Relaxed point defects in ZrSe2 (P-3m1)

Each is one defect in a periodic cell, named by the atoms that it adds and removes. Nearby atoms may have rearranged, and its site needn't be the most stable one. Unless it was free, the lattice is the bulk crystal's, which may come from another functional.

One interstitial H atom (HSe36Zr18, charge +1), loosely relaxed in r2SCAN+rVV10:
55
Lattice="11.3648 0 0 5.6824 9.8422 0 0 0 12.3665" pbc="T T T"
Zr 5.702 3.281 0.041
Zr 7.603 6.577 0.047
Zr 15.159 6.579 0.048
Se 11.391 2.212 1.458
Se 3.787 2.205 1.558
Se 7.616 2.197 1.561
Se 5.702 5.478 1.593
Se 9.495 5.466 1.565
Se 13.271 5.462 1.562
Se 7.589 8.771 1.568
Se 11.386 8.763 1.557
Se 15.175 8.779 1.567
H 11.467 2.367 2.932
Se 1.908 1.09 4.627
Se 5.692 1.091 4.616
Se 9.479 1.091 4.624
Se 3.793 4.369 4.619
Se 7.59 4.371 4.619
Se 11.375 4.375 4.624
Se 5.693 7.659 4.619
Se 9.481 7.655 4.614
Se 13.269 7.654 4.613
Zr 1.908 3.28 6.21
Zr 5.692 3.28 6.182
Zr 9.472 3.279 6.206
Zr 3.8 6.559 6.181
Zr 7.59 6.561 6.184
Zr 11.377 6.57 6.185
Zr 5.69 9.835 6.206
Zr 9.487 9.838 6.191
Zr 13.264 9.838 6.189
Se 3.802 2.182 7.763
Se 7.583 2.182 7.762
Se 11.374 2.185 7.765
Se 5.692 5.466 7.753
Se 9.484 5.47 7.759
Se 13.266 5.471 7.759
Se 7.59 8.745 7.762
Se 11.377 8.746 7.761
Se 15.16 8.745 7.761
Se 1.885 1.116 10.804
Se 5.7 1.121 10.789
Se 9.517 1.12 10.804
Se 3.864 4.425 10.763
Se 7.546 4.422 10.771
Se 11.38 4.366 10.794
Se 5.703 7.614 10.779
Se 9.481 7.664 10.792
Se 13.291 7.66 10.79
Zr 3.819 0.006 12.345
Zr 7.591 0.01 12.335
Zr 2.025 3.358 12.256
Zr 9.384 3.358 12.277
Zr 11.383 6.587 12.343
Zr 5.703 9.724 12.291

One interstitial O atom (OSe36Zr18, charge -2), relaxed in r2SCAN+rVV10:
55
Lattice="11.3648 0 0 5.6824 9.8422 0 0 0 12.3665" pbc="T T T"
Zr 7.577 0.023 0.003
Zr 3.806 6.56 -0.001
Zr 0.201 0.118 0.224
Zr 3.573 0.116 0.218
Zr 1.889 3.047 0.21
O 1.892 1.106 0.93
Se 9.448 5.462 1.449
Se 7.576 2.213 1.463
Se 5.708 5.46 1.456
Se 13.262 5.456 1.568
Se 11.356 8.755 1.572
Se 15.163 8.754 1.577
Se 4.123 2.379 1.69
Se 11.022 2.377 1.684
Se 7.572 8.36 1.669
Se 1.895 1.096 4.592
Se 5.692 1.095 4.617
Se 9.465 1.094 4.615
Se 3.792 4.383 4.619
Se 7.58 4.374 4.603
Se 11.364 4.382 4.617
Se 5.678 7.649 4.617
Se 9.478 7.648 4.619
Se 13.26 7.654 4.61
Zr 0.005 0.002 6.174
Zr 3.787 0.002 6.172
Zr 1.894 3.279 6.174
Zr 5.686 3.284 6.181
Zr 9.471 3.28 6.179
Zr 7.576 6.561 6.176
Zr 11.372 6.563 6.183
Zr 15.148 6.567 6.188
Zr 13.262 9.832 6.174
Se 3.792 2.187 7.735
Se 7.579 2.181 7.744
Se 11.366 2.188 7.738
Se 5.681 5.472 7.748
Se 9.476 5.471 7.745
Se 13.262 5.461 7.747
Se 7.579 8.747 7.733
Se 11.362 8.752 7.741
Se 15.16 8.752 7.746
Se 1.893 1.079 10.589
Se 7.566 4.364 10.654
Se 5.605 1.015 10.835
Se 9.554 1.017 10.835
Se 3.682 4.341 10.832
Se 11.467 4.342 10.823
Se 13.26 7.658 10.792
Se 5.656 7.76 10.824
Se 9.494 7.758 10.823
Zr 5.672 3.276 12.214
Zr 9.474 3.293 12.209
Zr 7.583 6.548 12.19
Zr 11.367 6.567 12.363

One interstitial O atom (OSe36Zr18), loosely relaxed in r2SCAN+rVV10:
55
Lattice="11.3648 0 0 5.6824 9.8422 0 0 0 12.3665" pbc="T T T"
Zr 7.558 6.543 0.01
Zr 13.204 9.801 0.036
Zr 11.357 0.177 0.261
Zr 9.636 3.162 0.252
O 11.606 2.294 0.504
Se 3.687 2.209 1.481
Se 13.247 5.345 1.491
Se 5.674 5.443 1.546
Se 7.436 2.151 1.588
Se 9.495 5.455 1.618
Se 15.066 8.623 1.582
Se 7.593 8.746 1.628
Se 11.323 8.707 1.572
Se 10.722 1.811 2.433
Se 5.698 1.123 4.609
Se 9.536 1.148 4.561
Se 3.801 4.398 4.625
Se 7.612 4.391 4.621
Se 11.402 4.397 4.644
Se 5.703 7.702 4.618
Se 9.489 7.686 4.604
Se 13.272 7.676 4.609
Se 1.927 1.139 4.652
Zr 7.6 6.589 6.141
Zr 0.065 0.012 6.235
Zr 3.795 0.029 6.175
Zr 1.927 3.317 6.239
Zr 5.704 3.321 6.186
Zr 9.503 3.356 6.236
Zr 3.82 6.584 6.175
Zr 11.383 6.574 6.159
Zr 13.184 9.819 6.195
Se 7.62 2.187 7.719
Se 5.712 5.505 7.744
Se 9.487 5.52 7.749
Se 15.162 8.813 7.714
Se 3.825 2.201 7.759
Se 11.375 2.206 7.776
Se 13.279 5.522 7.754
Se 7.616 8.759 7.753
Se 11.394 8.777 7.755
Se 1.904 0.973 10.742
Se 3.841 4.383 10.672
Se 11.272 4.424 10.742
Se 5.683 1.06 10.79
Se 9.455 7.622 10.806
Se 13.253 7.645 10.794
Se 9.454 1.063 10.927
Se 7.685 4.313 10.897
Se 5.694 7.753 10.901
Zr 1.937 3.296 12.119
Zr 5.715 3.274 12.302
Zr 3.802 6.562 12.319
Zr 11.35 6.515 12.358
Zr 9.43 9.834 12.354

One interstitial O atom (OSe36Zr18, charge -1, atomic moments summing to 0.7 μB), relaxed in r2SCAN+rVV10:
55
Lattice="11.3648 0 0 5.6824 9.8422 0 0 0 12.3665" pbc="T T T"
Zr 11.372 6.572 0.035
Zr 0.222 0.133 0.249
Zr 3.589 0.128 0.238
Zr 1.9 3.06 0.237
O 1.912 1.13 1.005
Se 5.709 5.441 1.447
Se 9.427 5.44 1.43
Se 7.569 2.223 1.453
Se 13.268 5.439 1.591
Se 15.153 8.747 1.573
Se 11.354 8.764 1.586
Se 4.168 2.382 1.687
Se 10.976 2.358 1.671
Se 7.551 8.342 1.659
Se 1.895 1.095 4.59
Se 5.692 1.095 4.62
Se 9.464 1.094 4.619
Se 3.792 4.383 4.622
Se 7.578 4.374 4.598
Se 11.361 4.383 4.617
Se 5.677 7.648 4.617
Se 9.475 7.646 4.617
Se 13.26 7.654 4.609
Zr 0.006 0.003 6.176
Zr 3.786 0.001 6.173
Zr 1.893 3.279 6.174
Zr 5.688 3.285 6.18
Zr 9.466 3.283 6.178
Zr 7.575 6.556 6.175
Zr 11.372 6.565 6.182
Zr 15.149 6.568 6.187
Zr 13.259 9.831 6.179
Se 3.793 2.189 7.734
Se 7.578 2.179 7.747
Se 11.361 2.188 7.737
Se 9.477 5.472 7.747
Se 13.26 5.461 7.746
Se 7.579 8.743 7.732
Se 11.36 8.75 7.746
Se 15.159 8.751 7.746
Se 5.677 5.471 7.751
Se 1.885 1.074 10.626
Se 7.565 4.366 10.605
Se 5.59 1.003 10.837
Se 9.55 1.005 10.832
Se 3.656 4.339 10.831
Se 11.495 4.351 10.834
Se 13.255 7.649 10.787
Se 5.642 7.758 10.821
Se 9.52 7.762 10.828
Zr 5.694 3.3 12.159
Zr 9.477 3.3 12.154
Zr 7.59 6.571 12.157
Zr 7.584 0.004 12.353
Zr 3.797 6.575 12.363

One interstitial Co atom (CoSe36Zr18, charge +3), relaxed in r2SCAN+rVV10:
55
Lattice="11.3648 0 0 5.6824 9.8422 0 0 0 12.3665" pbc="T T T"
Zr 3.829 0.023 0.053
Zr 7.577 0.022 0.058
Zr 1.938 3.286 0.052
Zr 5.678 3.272 0.119
Zr 9.434 3.278 0.053
Zr 3.812 6.534 0.068
Zr 7.565 6.523 0.054
Zr 11.373 6.554 0.068
Se 3.786 2.174 1.648
Se 7.601 2.171 1.648
Se 9.459 5.455 1.612
Se 13.272 5.456 1.622
Se 11.368 8.753 1.617
Se 11.372 2.062 1.662
Se 5.693 5.481 1.65
Se 7.474 8.81 1.652
Se 15.265 8.807 1.667
Co 0.002 0.002 3.088
Se 1.786 1.04 4.509
Se 9.579 1.039 4.524
Se 11.359 4.363 4.523
Se 9.451 7.677 4.528
Se 13.264 7.672 4.53
Se 5.681 7.783 4.513
Se 5.683 1.092 4.557
Se 3.779 4.39 4.554
Se 7.591 4.391 4.566
Zr 5.678 3.29 6.108
Zr 9.487 3.326 6.123
Zr 13.238 3.312 6.107
Zr 7.618 6.568 6.124
Zr 11.371 6.569 6.057
Zr 15.116 6.561 6.125
Zr 9.473 9.826 6.119
Zr 13.223 9.826 6.124
Zr 11.344 0.001 6.338
Se 3.75 2.185 7.642
Se 5.675 5.514 7.642
Se 7.604 2.174 7.65
Se 11.374 2.247 7.739
Se 9.483 5.483 7.683
Se 13.237 5.479 7.668
Se 7.627 8.739 7.741
Se 11.361 8.734 7.671
Se 15.109 8.733 7.745
Se 1.941 1.113 10.801
Se 9.426 1.107 10.803
Se 5.677 7.599 10.804
Se 5.69 1.109 10.868
Se 11.378 4.329 10.901
Se 3.815 4.366 10.874
Se 7.565 4.364 10.865
Se 9.45 7.676 10.894
Se 13.299 7.663 10.902
Zr 0.024 0.002 12.205

One interstitial Co atom (CoSe36Zr18, charge +1, atomic moments summing to 2 μB), relaxed in r2SCAN+rVV10:
55
Lattice="11.3648 0 0 5.6824 9.8422 0 0 0 12.3665" pbc="T T T"
Zr 3.804 0.021 0.014
Zr 7.577 0.023 0.019
Zr 1.919 3.293 0.009
Zr 5.687 3.283 0.041
Zr 9.461 3.293 0.01
Zr 3.8 6.56 0.013
Zr 7.579 6.558 0.009
Zr 11.375 6.572 0.02
Se 3.788 2.192 1.597
Se 7.592 2.193 1.598
Se 11.373 2.185 1.619
Se 5.691 5.487 1.591
Se 9.472 5.476 1.58
Se 13.269 5.477 1.584
Se 7.573 8.767 1.625
Se 11.372 8.76 1.583
Se 15.179 8.768 1.625
Co 0.002 0.002 3.09
Se 1.873 1.079 4.552
Se 5.68 1.085 4.589
Se 9.478 1.08 4.552
Se 3.782 4.367 4.595
Se 7.58 4.369 4.598
Se 11.361 4.359 4.58
Se 5.678 7.661 4.557
Se 9.461 7.655 4.581
Se 13.262 7.655 4.581
Zr 11.366 6.558 6.135
Zr 5.676 3.27 6.156
Zr 9.475 3.29 6.168
Zr 13.247 3.288 6.163
Zr 7.59 6.553 6.167
Zr 15.133 6.553 6.168
Zr 9.475 9.826 6.158
Zr 13.245 9.827 6.163
Zr 17.038 9.835 6.182
Se 3.77 2.174 7.714
Se 7.588 2.172 7.716
Se 11.366 2.181 7.734
Se 5.678 5.472 7.716
Se 9.479 5.465 7.727
Se 13.244 5.463 7.725
Se 7.576 8.748 7.73
Se 11.359 8.732 7.72
Se 15.147 8.745 7.734
Se 1.903 1.102 10.808
Se 5.691 1.11 10.82
Se 9.477 1.1 10.811
Se 3.809 4.383 10.82
Se 7.571 4.382 10.819
Se 11.373 4.371 10.826
Se 5.685 7.665 10.811
Se 9.467 7.676 10.827
Se 13.277 7.675 10.829
Zr 0.013 0.012 12.36

One interstitial Co atom (CoSe36Zr18, charge +2, atomic moments summing to 2.8 μB), loosely relaxed in r2SCAN+rVV10:
55
Lattice="11.3648 0 0 5.6824 9.8422 0 0 0 12.3665" pbc="T T T"
Zr 3.82 0.02 0.006
Zr 7.568 0.015 0.008
Zr 1.916 3.319 0.008
Zr 9.457 3.31 0.013
Zr 7.583 6.547 0.01
Zr 3.784 6.554 0.01
Zr 11.369 6.576 0.014
Zr 5.683 3.296 0.064
Se 11.369 2.134 1.575
Se 3.775 2.189 1.593
Se 7.597 2.185 1.593
Se 5.684 5.506 1.594
Se 9.475 5.481 1.588
Se 13.262 5.484 1.59
Se 7.515 8.796 1.574
Se 11.372 8.762 1.585
Se 15.221 8.797 1.58
Co 0.002 0.002 3.089
Se 1.831 1.049 4.597
Se 9.536 1.049 4.603
Se 5.679 1.084 4.591
Se 11.366 4.34 4.583
Se 3.789 4.362 4.586
Se 7.577 4.366 4.59
Se 5.682 7.712 4.602
Se 9.454 7.661 4.583
Se 13.277 7.657 4.583
Zr 11.368 6.55 6.113
Zr 1.902 3.292 6.166
Zr 5.682 3.27 6.163
Zr 9.468 3.298 6.167
Zr 3.771 6.527 6.168
Zr 7.594 6.537 6.163
Zr 9.484 9.83 6.168
Zr 13.23 9.826 6.17
Zr 5.68 9.829 6.381
Se 3.781 2.175 7.724
Se 7.586 2.171 7.72
Se 5.682 5.471 7.721
Se 9.482 5.466 7.723
Se 13.243 5.465 7.726
Se 11.362 8.72 7.719
Se 11.369 2.223 7.775
Se 7.619 8.717 7.781
Se 15.112 8.711 7.773
Se 1.939 1.135 10.769
Se 5.689 1.126 10.825
Se 9.432 1.129 10.762
Se 3.808 4.381 10.818
Se 7.569 4.38 10.818
Se 11.37 4.376 10.822
Se 5.683 7.623 10.769
Se 9.465 7.675 10.823
Se 13.271 7.67 10.818
Zr 11.372 0.018 12.162
